Relaxed structures from a DFT study of these cases:
- W on Ga's site with added H near the interface of amorphous HfO2 on amorphous InGaZnO4
- W on Ga's site near the interface of amorphous HfO2 on amorphous InGaZnO4

They can include metastable forms and reference structures, such as a clean host or a free molecule. Learned potentials proposed many of the starting structures, and made any amorphous part.

A periodic cell (Ga19HHf40In20O160WZn20), relaxed in r2SCAN:
261
Lattice="11 0 0 0 11 0 0 0 26.3517" pbc="T T T"
O 7.81 1.04 0.068
O 6.004 8.378 0.109
In 1.697 9.297 0.221
O 5.143 0.067 0.447
O 4.345 5.692 0.432
Ga 0.821 4.329 0.718
O 3.406 8.253 0.664
In 9.476 2.159 0.894
O 10.315 5.564 0.871
Zn 5.21 2.002 1.005
O 0.203 7.929 1.109
O 7.568 9.763 1.538
Zn 6.958 7.512 1.605
O 7.146 5.426 1.713
In 4.817 9.554 1.818
In 9.662 9.576 1.849
O 0.723 10.271 1.827
In 1.841 1.029 1.897
O 0.715 2.835 1.982
O 1.812 5.357 1.971
Zn 7.246 0.582 2.096
O 3.621 2.138 2.178
Ga 8.961 5.498 2.249
In 3.618 6.587 2.208
O 8.778 7.456 2.274
O 6.589 2.405 2.373
Ga 0.637 6.761 2.476
O 9.26 0.796 2.594
O 9.185 3.639 2.668
O 5.335 7.738 2.785
O 3.174 10.43 2.817
Zn 2.914 3.76 2.874
Zn 6.178 4.201 2.929
O 1.973 7.809 3.132
O 4.477 4.863 3.449
O 5.808 10.845 3.406
O 10.436 5.915 3.626
Ga 1.593 9.598 3.568
Zn 4.196 0.927 3.7
In 0.081 3.833 3.802
Zn 8.096 2.455 3.872
O 10.325 9.285 3.91
O 1.208 0.597 4.07
O 7.672 5.987 4.512
In 9.116 7.607 4.504
In 10.17 0.368 4.577
O 1.98 3.992 4.568
In 5.784 7.202 4.757
O 3.67 6.812 4.948
Ga 6.801 10.382 4.856
O 6.721 3.316 5.036
O 7.291 8.663 4.958
O 8.122 0.729 5.148
O 10.197 2.583 5.187
O 3.728 1.716 5.381
O 2.037 9.399 5.434
In 3.665 4.793 5.516
Ga 7.267 4.842 5.904
In 2.004 0.613 6.065
Zn 5.404 2.166 6.074
Ga 3.005 7.996 6.139
O 5.669 5.674 6.338
O 5.97 0.092 6.36
O 9.96 7.492 6.429
O 10.963 10.752 6.477
O 4.76 8.503 6.692
Zn 0.393 8.798 6.721
Ga 10.655 2.994 6.931
Ga 7.764 0.994 7.031
O 0.133 4.723 7.261
O 8.347 4.926 7.401
O 1.84 7.386 7.412
O 3.322 4.34 7.509
Ga 9.841 6.046 7.509
Ga 4.882 10.144 7.508
O 1.017 1.886 7.626
O 6.493 2.252 7.683
Zn 5.665 7.067 7.732
O 3.126 10.719 7.666
O 9.189 2.17 7.768
O 8.47 10.521 7.85
Zn 1.786 5.518 7.998
In 10.349 0.345 8.438
O 7.161 7.528 8.822
O 0.626 9.499 8.812
In 7.806 3.472 8.949
Zn 2.089 2.228 9.14
O 4.462 6.431 9.094
Ga 4.263 4.499 9.163
O 10.38 6.519 9.25
Ga 2.375 10 9.192
O 5.548 10.47 9.181
Zn 5.535 1.429 9.335
In 7.657 9.429 9.475
O 3.986 2.618 9.586
O 6.107 4.541 9.825
O 2.422 5.245 9.974
Ga 0.051 8.151 9.979
O 3.645 8.861 9.952
O 2.31 0.387 10.357
O 10.128 0.951 10.402
O 7.027 2.082 10.382
Ga 3.169 6.991 10.38
O 9.121 3.915 10.542
In 6.359 6.541 10.527
O 9.494 8.779 10.643
Ga 9.688 5.649 10.751
O 1.433 2.687 10.945
O 1.521 7.743 11.01
In 8.214 0.481 11.238
O 6.163 8.693 11.178
W 4.715 9.747 11.352
Zn 0.664 0.531 11.48
O 5.024 0.521 11.475
In 3.396 1.899 11.614
Ga 1.764 4.379 11.568
O 8.222 6.372 11.588
O 4.518 6.683 11.709
Zn 6.76 3.282 11.827
O 0.087 5.196 11.877
O 3.591 3.964 12.088
In 9.902 3.135 12.386
O 3.382 9.347 12.524
In 9.036 8.441 12.635
O 0.515 9.934 12.599
O 8.047 2.068 12.874
Ga 4.427 5.341 12.916
Ga 1.421 8.355 12.906
H 5.518 9.979 12.996
O 6.19 4.559 13.105
O 8.49 10.486 13.141
O 0.004 1.579 13.187
O 10.742 7.478 13.382
O 2.972 1.07 13.489
O 1.397 3.958 13.53
Zn 7.847 5.801 13.578
O 2.247 6.736 13.566
O 7.574 7.677 13.82
O 9.506 4.583 13.923
Zn 10.49 10.76 13.947
Zn 6.282 8.97 14.048
Hf 0.385 5.69 14.109
Hf 1.582 2.178 14.428
Zn 3.28 10.322 14.373
Hf 7.766 0.912 14.658
O 4.354 5.54 14.76
O 1.951 8.915 14.921
O 5.895 2.19 15.132
O 4.753 8.347 15.183
Hf 5.77 4.213 15.32
Hf 3.117 7.152 15.414
O 6.655 10.428 15.437
O 9.382 0.005 15.495
O 7.398 5.234 15.548
O 0.992 0.394 15.666
O 8.683 2.401 15.768
O 3.022 2.789 15.827
O 10.287 6.043 15.832
O 0.313 2.93 15.855
O 1.733 5.598 15.913
Hf 9.2 4.353 16.124
O 4.082 10.747 16.132
Hf 4.558 1.56 16.577
Hf 10.311 1.329 16.724
Hf 5.671 9.22 16.824
Hf 1.1 9.657 16.796
O 7.327 8.071 17.026
O 2.239 7.837 17.213
O 10.628 8.229 17.175
O 5.428 4.213 17.262
Hf 1.802 3.49 17.399
Hf 0.541 6.414 17.448
O 10.826 4.339 17.645
O 4.852 7.442 17.729
O 8.261 4.744 17.889
O 10.451 10.612 17.912
O 5.832 1.459 18.074
Hf 6.679 6.193 18.085
Hf 8.901 8.783 18.18
O 2.292 10.285 18.226
O 1.015 1.904 18.335
O 3.445 2.421 18.302
O 9.304 2.018 18.361
O 2.05 5.214 18.592
O 7.872 10.452 18.621
O 5.077 9.867 18.7
Hf 3.427 8.509 19.017
Hf 5.209 3.297 19.184
O 8.001 7.214 19.232
Hf 9.723 3.855 19.298
O 10.498 6.132 19.318
Hf 2.483 0.868 19.624
O 5.707 5.381 19.617
Hf 9.531 0.468 19.677
O 1.548 7.823 19.731
Hf 6.215 0.247 19.83
O 9.865 8.905 20.013
O 6.794 2.568 20.2
O 4.483 1.29 20.37
Hf 1.29 5.8 20.396
O 8.507 4.831 20.505
O 0.415 0.231 20.564
O 2.862 9.979 20.599
O 0.363 4.024 20.662
O 4.17 7.629 20.661
O 9.573 2.274 20.82
O 4.124 3.86 20.794
Hf 9.178 6.72 20.91
O 8.011 0.203 20.998
Hf 0.68 9.171 21.075
O 2.192 2.029 21.315
O 5.909 9.921 21.507
Hf 4.595 5.75 21.586
Hf 7.525 3.561 21.789
O 0.069 7.014 21.781
Hf 0.307 2.258 21.871
O 7.846 7.829 21.897
O 2.473 5.946 21.993
Hf 4.057 2.349 22.306
O 6.432 5.218 22.25
Hf 4.079 9.233 22.255
Hf 7.819 9.78 22.443
O 1.993 8.699 22.603
O 10.023 9.57 22.566
O 3.94 0.233 22.828
O 6.092 2.444 22.879
O 8.859 5.56 22.853
O 5.01 7.387 23.09
O 4.072 4.3 23.205
O 8.64 2.873 23.342
O 0.546 0.816 23.434
O 0.342 3.408 23.512
Hf 1.455 6.968 23.469
Hf 7.181 6.701 23.562
O 8.456 0.077 24.048
O 7.187 8.735 24.144
O 3.198 2.127 24.278
Hf 9.612 4.42 24.399
Hf 10.344 10.415 24.39
O 6.062 0.293 24.543
O 3.89 9.266 24.502
Hf 7.212 2.006 24.618
O 0.02 6.019 24.605
O 2.884 6.342 24.714
Hf 4.063 0.245 24.856
O 5.826 5.814 24.872
O 0.548 8.617 24.885
Hf 1.142 2.058 24.989
Hf 3.94 4.34 25.172
O 8.43 6.321 25.254
Hf 4.526 7.413 25.311
O 5.503 3.034 25.719
O 8.169 3.601 25.686
Hf 7.205 10.018 25.799
O 10.741 0.796 25.913
O 10.691 3.32 25.922
Hf 10.092 7.264 25.892
O 9.249 9.239 25.927
O 2.2 3.683 25.999
O 2.328 0.383 26.094
Zn 6.784 4.853 26.267

A periodic cell (Ga19HHf40In20O160WZn20, charge +3, net moment 1 μB), relaxed in r2SCAN:
261
Lattice="11 0 0 0 11 0 0 0 26.3517" pbc="T T T"
O 7.838 1.063 0.078
O 5.989 8.421 0.146
In 1.685 9.33 0.22
O 4.357 5.685 0.434
O 5.158 0.117 0.47
Ga 0.808 4.356 0.699
O 3.377 8.263 0.679
O 10.302 5.591 0.834
In 9.51 2.153 0.877
Zn 5.182 2.051 1.004
O 0.171 7.942 1.18
Zn 6.907 7.513 1.614
O 7.595 9.784 1.561
O 7.102 5.441 1.743
In 4.795 9.586 1.799
In 1.848 1.045 1.871
In 9.659 9.54 1.882
O 0.731 10.273 1.881
O 0.702 2.84 1.96
O 1.763 5.375 1.998
Zn 7.221 0.618 2.051
In 3.598 6.575 2.148
O 3.598 2.183 2.196
Ga 8.95 5.519 2.158
O 6.551 2.433 2.389
O 8.684 7.434 2.393
O 9.174 3.687 2.607
Ga 0.633 6.798 2.562
O 9.222 0.886 2.662
O 5.254 7.768 2.814
O 3.193 10.474 2.844
Zn 2.853 3.8 2.872
Zn 6.114 4.215 2.952
O 2.021 7.771 3.262
O 5.797 10.903 3.408
O 4.416 4.864 3.512
Ga 1.646 9.611 3.57
Zn 4.207 1.018 3.698
In 0.022 3.848 3.741
O 10.384 5.938 3.659
Zn 8.122 2.473 3.804
O 10.292 9.271 3.952
O 1.233 0.615 4.099
In 10.194 0.373 4.556
O 1.885 3.96 4.588
In 9.039 7.588 4.555
In 5.714 7.314 4.765
Ga 6.814 10.432 4.819
O 7.396 6.074 4.889
O 6.786 3.297 5.023
O 7.259 8.716 4.997
O 8.175 0.675 5.229
O 10.165 2.629 5.169
O 3.815 6.598 5.326
O 3.76 1.883 5.422
O 2.1 9.418 5.44
In 3.588 4.508 5.597
Zn 5.54 2.119 6.017
In 2.031 0.635 6.056
Ga 7.133 4.737 6.111
Ga 2.956 7.96 6.147
O 5.952 0.097 6.346
O 9.889 7.529 6.493
O 10.965 10.743 6.485
O 4.737 8.474 6.74
Zn 0.348 8.819 6.712
Ga 10.712 3.085 6.86
O 5.48 4.972 6.982
Ga 7.873 0.969 7.053
Ga 4.824 10.165 7.439
O 1.062 1.935 7.54
O 0.095 4.779 7.453
O 8.384 4.882 7.466
O 1.788 7.501 7.47
Ga 9.785 6.101 7.593
O 6.632 2.237 7.665
O 9.318 2.156 7.748
O 3.051 4.276 7.671
Zn 5.403 6.92 7.709
O 3.094 10.731 7.729
Zn 1.728 5.681 8.156
O 8.5 10.637 8.156
In 10.501 0.451 8.422
O 7.037 7.306 8.689
Zn 2.278 2.77 8.77
Ga 4.693 4.356 8.758
In 8.006 3.372 8.945
O 0.56 9.585 8.894
O 5.643 10.406 9.077
In 7.555 9.184 9.23
Ga 2.348 9.892 9.216
Zn 5.736 1.381 9.275
O 4.473 6.2 9.268
O 4.207 2.567 9.369
O 10.188 6.728 9.372
O 3.687 8.71 9.841
O 6.313 4.361 9.869
O 2.053 5.554 10.112
Ga 10.867 8.365 10.125
O 7.327 1.781 10.316
O 10.343 0.935 10.43
In 6.353 6.414 10.488
Ga 3.126 6.987 10.509
O 1.613 2.661 10.639
O 9.019 3.896 10.704
O 9.21 9.133 10.686
O 2.671 10.977 10.678
Ga 9.666 5.629 10.794
W 4.732 9.915 11.008
O 1.433 8.046 11.074
O 6.332 8.93 11.086
In 8.591 0.48 11.342
O 5.215 0.603 11.45
In 3.504 1.904 11.39
Zn 0.902 0.527 11.538
Ga 1.733 4.33 11.49
O 8.196 6.444 11.543
Zn 6.968 3.198 11.684
O 4.614 6.738 11.84
O 3.591 3.953 11.867
O 0.016 5.079 11.904
In 9.967 3.159 12.525
In 8.732 8.321 12.641
O 0.189 9.944 12.564
O 4.126 9.367 12.692
Ga 4.532 5.144 12.789
H 6.953 10.113 12.838
O 8.193 1.978 12.904
O 6.239 4.425 12.977
Ga 1.095 8.362 12.96
O 7.864 10.372 13.049
O 0.192 1.624 13.12
O 3.007 1.059 13.297
O 10.476 7.406 13.296
Zn 5.391 7.99 13.409
O 1.467 3.977 13.456
O 2.026 6.754 13.47
Zn 7.708 5.698 13.601
O 7.182 7.569 13.717
O 9.426 4.61 13.95
Hf 0.315 5.65 14.096
Zn 10.763 10.893 14.115
Zn 3.293 10.333 14.254
Hf 1.818 2.249 14.396
O 4.265 5.564 14.568
O 1.86 8.931 14.736
Hf 7.699 1.105 14.806
O 5.945 2.331 15.152
O 4.678 8.222 15.198
Hf 2.962 7.145 15.283
O 9.353 0.128 15.353
Hf 5.521 4.256 15.463
O 7.222 5.217 15.523
O 1.036 0.388 15.59
O 8.758 2.514 15.812
O 3.301 2.837 15.751
O 0.548 2.887 15.815
O 1.69 5.576 15.839
O 10.243 6.093 15.817
O 6.439 10.888 15.803
O 3.859 10.658 16.071
Hf 9.046 4.495 16.174
Hf 4.734 1.343 16.554
Hf 10.384 1.422 16.732
Hf 5.688 9.178 16.72
Hf 1.147 9.687 16.795
O 7.364 8.133 16.966
O 2.254 7.85 17.102
O 10.669 8.251 17.168
Hf 1.888 3.473 17.369
O 5.349 4.399 17.38
Hf 0.532 6.41 17.432
O 10.78 4.304 17.561
O 4.916 7.481 17.835
O 10.491 10.658 17.805
O 8.185 4.802 17.925
O 5.929 1.556 18.097
O 3.489 2.341 18.231
Hf 6.612 6.25 18.2
Hf 8.923 8.805 18.163
O 1.035 1.93 18.296
O 2.274 10.278 18.265
O 9.33 2.014 18.354
O 2.039 5.203 18.528
O 5.102 9.967 18.562
O 7.934 10.479 18.627
Hf 3.482 8.546 19.024
Hf 5.206 3.29 19.209
O 8.018 7.279 19.244
Hf 9.763 3.853 19.297
O 10.519 6.133 19.28
Hf 2.53 0.875 19.626
Hf 9.578 0.458 19.674
O 5.727 5.411 19.733
O 1.601 7.824 19.686
Hf 6.272 0.274 19.808
O 9.925 8.983 19.972
O 6.81 2.603 20.227
O 4.522 1.32 20.356
Hf 1.323 5.815 20.371
O 0.475 0.237 20.539
O 8.547 4.841 20.5
O 0.398 4.037 20.631
O 2.937 10 20.591
O 4.204 7.666 20.669
O 9.629 2.271 20.795
O 4.103 3.872 20.792
Hf 9.198 6.727 20.91
O 8.052 0.227 20.995
Hf 0.72 9.186 21.047
O 2.223 2.032 21.31
O 5.941 9.943 21.476
Hf 4.617 5.768 21.607
O 0.101 7.03 21.737
Hf 7.542 3.601 21.803
Hf 0.341 2.273 21.866
O 7.889 7.852 21.907
O 2.491 5.96 21.976
Hf 4.08 2.368 22.31
O 6.451 5.239 22.293
Hf 4.117 9.259 22.256
Hf 7.841 9.805 22.438
O 2.023 8.716 22.587
O 10.053 9.588 22.559
O 3.976 0.262 22.834
O 8.884 5.58 22.842
O 6.114 2.47 22.897
O 5.024 7.414 23.098
O 4.09 4.319 23.202
O 8.676 2.886 23.331
O 0.565 0.836 23.433
Hf 1.486 6.981 23.447
O 0.373 3.429 23.504
Hf 7.21 6.729 23.574
O 8.478 0.097 24.054
O 7.186 8.767 24.15
O 3.215 2.155 24.292
Hf 9.628 4.444 24.387
Hf 10.366 10.435 24.378
O 3.911 9.295 24.513
O 6.086 0.316 24.564
Hf 7.242 2.029 24.608
O 0.055 6.037 24.586
O 2.906 6.361 24.712
Hf 4.089 0.271 24.861
O 5.854 5.865 24.895
O 0.575 8.637 24.894
Hf 1.157 2.086 24.978
Hf 3.935 4.352 25.161
O 8.471 6.377 25.241
Hf 4.54 7.441 25.293
O 5.51 3.074 25.732
O 8.165 3.645 25.661
Hf 7.235 10.035 25.802
O 10.779 0.804 25.927
O 10.693 3.336 25.906
Hf 10.132 7.288 25.868
O 9.272 9.255 25.938
O 2.201 3.711 26.008
O 2.352 0.393 26.116
Zn 6.735 4.823 26.29

A periodic cell (Ga19HHf40In20O160WZn20, charge +2), relaxed in r2SCAN:
261
Lattice="11 0 0 0 11 0 0 0 26.3517" pbc="T T T"
O 7.8 1.041 0.071
O 5.995 8.387 0.106
In 1.681 9.315 0.232
O 4.345 5.699 0.428
O 5.146 0.067 0.459
Ga 0.817 4.335 0.732
O 3.392 8.266 0.67
In 9.46 2.165 0.891
O 10.321 5.587 0.898
Zn 5.197 2.002 0.988
O 0.184 7.951 1.125
O 7.582 9.758 1.542
Zn 6.962 7.533 1.597
O 7.156 5.449 1.676
In 4.809 9.553 1.823
In 1.855 1.037 1.91
In 9.665 9.557 1.866
O 0.715 10.29 1.856
O 0.732 2.842 2.003
O 1.811 5.362 1.991
Zn 7.221 0.57 2.09
O 3.632 2.148 2.199
In 3.607 6.596 2.191
Ga 8.957 5.508 2.274
O 8.767 7.457 2.313
O 6.57 2.402 2.369
Ga 0.632 6.772 2.485
O 9.21 0.86 2.656
O 9.194 3.657 2.662
Zn 6.135 4.206 2.782
O 5.33 7.731 2.783
O 3.186 10.438 2.835
Zn 2.913 3.775 2.884
O 1.977 7.811 3.155
O 5.831 10.831 3.441
O 4.5 4.872 3.456
Ga 1.613 9.6 3.588
Zn 4.226 0.938 3.702
O 10.448 5.925 3.654
Zn 8.105 2.433 3.819
In 0.087 3.84 3.806
O 10.32 9.28 3.932
O 1.227 0.577 4.107
O 7.697 5.928 4.501
In 9.118 7.592 4.524
In 10.185 0.368 4.583
O 1.991 3.978 4.597
In 5.799 7.096 4.713
Ga 6.813 10.323 4.882
O 3.694 6.775 5.002
O 7.266 8.59 5.021
O 6.818 3.182 5.098
O 10.228 2.583 5.203
O 8.171 0.6 5.253
O 3.759 1.703 5.405
In 3.681 4.737 5.542
O 2.071 9.385 5.475
Ga 7.31 4.757 5.875
In 2.042 0.592 6.082
Zn 5.448 2.118 6.077
Ga 3.036 7.972 6.176
O 5.685 5.552 6.308
O 6.004 0.034 6.414
O 9.947 7.495 6.469
O 10.957 10.714 6.487
Zn 0.425 8.766 6.71
O 4.77 8.444 6.802
Ga 10.682 2.993 6.938
Ga 7.765 0.952 7.076
O 0.127 4.711 7.371
O 8.376 4.868 7.389
Ga 9.826 6.042 7.54
O 1.863 7.365 7.45
O 1.046 1.868 7.642
O 3.349 4.295 7.565
Ga 4.904 10.102 7.557
O 6.494 2.215 7.732
Zn 5.65 6.915 7.706
O 3.178 10.743 7.724
O 9.22 2.135 7.772
Zn 1.814 5.49 8.002
O 8.435 10.611 8.167
In 10.426 0.347 8.415
O 7.21 7.228 8.78
O 0.65 9.516 8.811
In 7.844 3.427 8.927
Zn 2.14 2.167 9.165
Ga 4.281 4.448 9.225
O 4.543 6.343 9.165
Ga 2.399 9.98 9.227
O 5.696 10.414 9.204
O 10.308 6.604 9.286
In 7.619 9.134 9.293
Zn 5.57 1.39 9.361
O 4.038 2.587 9.688
O 6.158 4.425 9.945
O 3.716 8.832 9.891
O 2.425 5.275 9.987
Ga 10.991 8.234 9.984
Ga 3.169 7.019 10.336
O 2.337 0.391 10.364
O 10.226 0.93 10.374
O 7.133 1.926 10.371
O 9.011 3.934 10.63
In 6.351 6.459 10.625
O 9.387 9 10.552
Ga 9.668 5.652 10.751
O 1.494 2.694 10.959
O 1.504 7.819 10.971
O 6.36 8.724 11.034
In 8.453 0.676 11.328
W 4.797 9.703 11.329
Zn 0.751 0.517 11.514
O 5.032 0.459 11.501
Ga 1.767 4.397 11.559
O 8.284 6.505 11.59
In 3.444 1.96 11.702
Zn 6.909 3.406 11.74
O 4.521 6.838 11.72
O 0.076 5.177 11.847
O 3.575 4.105 12.184
O 3.381 9.403 12.448
In 10.024 3.233 12.474
In 9.112 8.489 12.599
O 0.405 9.864 12.559
O 8.145 2.167 12.867
Ga 1.497 8.361 12.908
H 5.557 9.68 12.898
O 8.23 10.464 12.946
Ga 3.986 5.687 13.045
O 10.996 1.524 13.128
O 6.348 4.649 13.09
O 10.818 7.464 13.342
O 2.944 1.049 13.496
O 1.287 3.916 13.541
O 2.353 6.669 13.477
Zn 7.9 5.847 13.599
O 7.8 7.708 13.943
O 9.508 4.635 13.962
Zn 10.615 10.741 14.021
Zn 6.423 8.899 14.125
Hf 0.426 5.724 14.154
Zn 3.428 10.252 14.395
Hf 1.54 2.13 14.462
Hf 7.665 0.961 14.57
O 4.426 5.659 14.841
O 5.855 2.168 14.909
O 1.962 8.876 14.925
O 4.691 8.555 14.986
Hf 5.836 4.234 15.118
O 9.3 0.017 15.349
O 6.621 10.454 15.376
O 0.899 0.373 15.617
O 7.382 5.288 15.733
Hf 3.219 7.259 15.67
O 8.545 2.395 15.758
O 2.889 2.769 15.836
O 0.159 2.907 15.82
O 10.265 6.042 15.834
O 1.732 5.714 15.879
Hf 9.273 4.288 16.114
O 4.068 10.858 16.171
Hf 4.598 1.721 16.535
Hf 10.178 1.299 16.678
Hf 5.562 9.363 16.811
Hf 1.012 9.657 16.813
O 5.289 3.821 16.992
O 7.186 8.114 17.058
O 10.514 8.232 17.147
O 2.037 7.873 17.292
Hf 1.781 3.479 17.444
O 4.463 7.655 17.361
Hf 0.475 6.431 17.454
O 10.852 4.341 17.634
O 10.391 10.618 17.846
O 8.382 4.662 17.911
Hf 6.982 6.107 17.889
O 5.796 1.391 18.057
Hf 8.839 8.831 18.169
O 2.217 10.306 18.222
O 9.283 2.005 18.345
O 3.411 2.436 18.328
O 0.97 1.928 18.371
O 2.043 5.242 18.586
O 7.826 10.502 18.602
O 5.05 9.827 18.742
Hf 3.333 8.55 19.029
Hf 5.228 3.305 19.108
O 5.784 5.302 19.179
O 8.119 7.168 19.157
Hf 9.793 3.796 19.325
O 10.51 6.12 19.338
Hf 2.48 0.891 19.616
Hf 9.522 0.44 19.693
Hf 6.192 0.253 19.838
O 1.492 7.861 19.786
O 9.827 9.076 19.977
O 6.786 2.558 20.173
O 4.47 1.3 20.379
Hf 1.29 5.824 20.396
O 8.538 4.776 20.499
O 0.43 0.252 20.573
O 4.122 7.562 20.599
O 2.864 9.997 20.597
O 0.386 4.031 20.691
O 9.611 2.237 20.807
O 4.216 3.929 20.767
Hf 9.17 6.658 20.93
O 7.99 0.216 21.002
Hf 0.635 9.206 21.107
O 2.202 2.068 21.301
O 5.894 9.909 21.515
Hf 4.498 5.782 21.682
Hf 7.467 3.57 21.766
O 0.024 7.032 21.792
Hf 0.32 2.236 21.88
O 7.847 7.83 21.859
O 2.414 5.947 22.041
O 6.405 5.276 22.145
Hf 4.048 2.37 22.286
Hf 4.053 9.272 22.257
Hf 7.81 9.779 22.431
O 1.974 8.719 22.609
O 10.014 9.577 22.575
O 3.93 0.252 22.828
O 6.064 2.465 22.881
O 8.823 5.565 22.854
O 4.967 7.409 23.088
O 4.039 4.321 23.212
O 8.607 2.882 23.307
O 0.552 0.809 23.448
O 0.319 3.394 23.525
Hf 7.162 6.717 23.536
Hf 1.415 7 23.498
O 8.443 0.079 24.049
O 7.175 8.731 24.127
O 3.18 2.139 24.268
Hf 9.611 4.395 24.375
Hf 10.329 10.421 24.405
O 6.052 0.294 24.542
O 3.876 9.29 24.506
Hf 7.199 2.007 24.609
O 10.984 6.02 24.605
O 2.856 6.372 24.729
O 5.801 5.816 24.833
Hf 4.057 0.268 24.859
O 0.532 8.619 24.901
Hf 1.139 2.065 25.004
Hf 3.941 4.34 25.19
O 8.395 6.33 25.262
Hf 4.504 7.432 25.307
O 5.487 3.019 25.701
O 8.17 3.592 25.669
Hf 7.2 10.02 25.793
O 10.728 0.801 25.926
O 10.685 3.335 25.938
Hf 10.07 7.257 25.903
O 9.234 9.236 25.926
O 2.2 3.687 26.016
O 2.325 0.399 26.113
Zn 6.858 4.934 26.204
